Relaxed crystal structures

Ta2MoC3 (P-3m1), relaxed in r2SCAN:
{"group": "P-3m1", "cell": {"a": 3.135, "c": 7.659}, "sites": [["Mo", "1a", 0, 0, 0], ["Ta", "2d", "1/3", "2/3", 0.3296], ["C", "1b", 0, 0, 0.5], ["C", "2d", "1/3", "2/3", 0.8348]]}

LiTa2C3 (C2/m), relaxed in r2SCAN:
{"group": "C2/m", "cell": {"a": 5.494, "b": 9.482, "c": 5.408, "beta": 109.42}, "sites": [["Li", "4g", 0, 0.1645, 0], ["Ta", "2b", 0, 0.5, 0], ["Ta", "2c", 0, 0, 0.5], ["Ta", "4h", 0, 0.6714, 0.5], ["C", "4i", 0.2703, 0, 0.2624], ["C", "8j", 0.2496, 0.3403, 0.2668]]}

LiTa4C5 (I4/m), relaxed in r2SCAN:
{"group": "I4/m", "cell": {"a": 7.031, "c": 4.417}, "sites": [["Li", "2a", 0, 0, 0], ["Ta", "8h", 0.2063, 0.3956, 0], ["C", "2b", 0, 0, 0.5], ["C", "8h", 0.3066, 0.1035, 0]]}

ScTa2C3 (I4/mmm), relaxed in r2SCAN:
{"group": "I4/mmm", "cell": {"a": 3.187, "c": 13.437}, "sites": [["Sc", "2a", 0, 0, 0], ["Ta", "4e", 0, 0, 0.3369], ["C", "2b", 0, 0, 0.5], ["C", "4e", 0, 0, 0.1693]]}

ScTa2C3 (I4/mmm), relaxed in PBEsol:
{"group": "I4/mmm", "cell": {"a": 3.166, "c": 13.36}, "sites": [["Sc", "2a", 0, 0, 0], ["Ta", "4e", 0, 0, 0.3365], ["C", "2b", 0, 0, 0.5], ["C", "4e", 0, 0, 0.1689]]}

MgTa4C5 (I4/mmm), relaxed in r2SCAN:
{"group": "I4/mmm", "cell": {"a": 3.153, "c": 22.415}, "sites": [["Mg", "2a", 0, 0, 0], ["Ta", "4e", 0, 0, 0.1989], ["Ta", "4e", 0, 0, 0.4073], ["C", "2b", 0, 0, 0.5], ["C", "4e", 0, 0, 0.1014], ["C", "4e", 0, 0, 0.3004]]}

CaTa2C3 (P-3m1), relaxed in r2SCAN:
{"group": "P-3m1", "cell": {"a": 3.22, "c": 8.347}, "sites": [["Ca", "1a", 0, 0, 0], ["Ta", "2d", "1/3", "2/3", 0.3393], ["C", "1b", 0, 0, 0.5], ["C", "2d", "1/3", "2/3", 0.7929]]}

CaTa3C4 (R-3m), relaxed in r2SCAN:
{"group": "R-3m", "cell": {"a": 3.202, "c": 32.783}, "sites": [["Ca", "3a", 0, 0, 0], ["Ta", "3b", 0, 0, 0.5], ["Ta", "6c", 0, 0, 0.2469], ["C", "6c", 0, 0, 0.1281], ["C", "6c", 0, 0, 0.3861]]}

CaTa4C5 (R-3m), relaxed in r2SCAN:
{"group": "R-3m", "cell": {"a": 3.191, "c": 40.535}, "sites": [["Ca", "3a", 0, 0, 0], ["Ta", "6c", 0, 0, 0.1979], ["Ta", "6c", 0, 0, 0.4033], ["C", "3b", 0, 0, 0.5], ["C", "6c", 0, 0, 0.1038], ["C", "6c", 0, 0, 0.2906]]}

MgTa3C4 (R-3m), relaxed in r2SCAN:
{"group": "R-3m", "cell": {"a": 3.168, "c": 31.265}, "sites": [["Mg", "3a", 0, 0, 0], ["Ta", "3b", 0, 0, 0.5], ["Ta", "6c", 0, 0, 0.2513], ["C", "6c", 0, 0, 0.1258], ["C", "6c", 0, 0, 0.3798]]}

MgTa3C4 (Pm-3m), relaxed in PBEsol:
{"group": "Pm-3m", "cell": {"a": 4.433}, "sites": [["Mg", "1a", 0, 0, 0], ["Ta", "3c", 0, 0.5, 0.5], ["C", "1b", 0.5, 0.5, 0.5], ["C", "3d", 0.5, 0, 0]]}

MgTa3C4 (R-3m), relaxed in PBEsol:
{"group": "R-3m", "cell": {"a": 3.153, "c": 31.089}, "sites": [["Mg", "3a", 0, 0, 0], ["Ta", "3b", 0, 0, 0.5], ["Ta", "6c", 0, 0, 0.2509], ["C", "6c", 0, 0, 0.1257], ["C", "6c", 0, 0, 0.3797]]}

MgTa3C4 (I4/mmm), relaxed in PBEsol:
{"group": "I4/mmm", "cell": {"a": 4.427, "c": 8.904}, "sites": [["Mg", "2a", 0, 0, 0], ["Ta", "2b", 0, 0, 0.5], ["Ta", "4d", 0, 0.5, 0.25], ["C", "4c", 0, 0.5, 0], ["C", "4e", 0, 0, 0.2543]]}
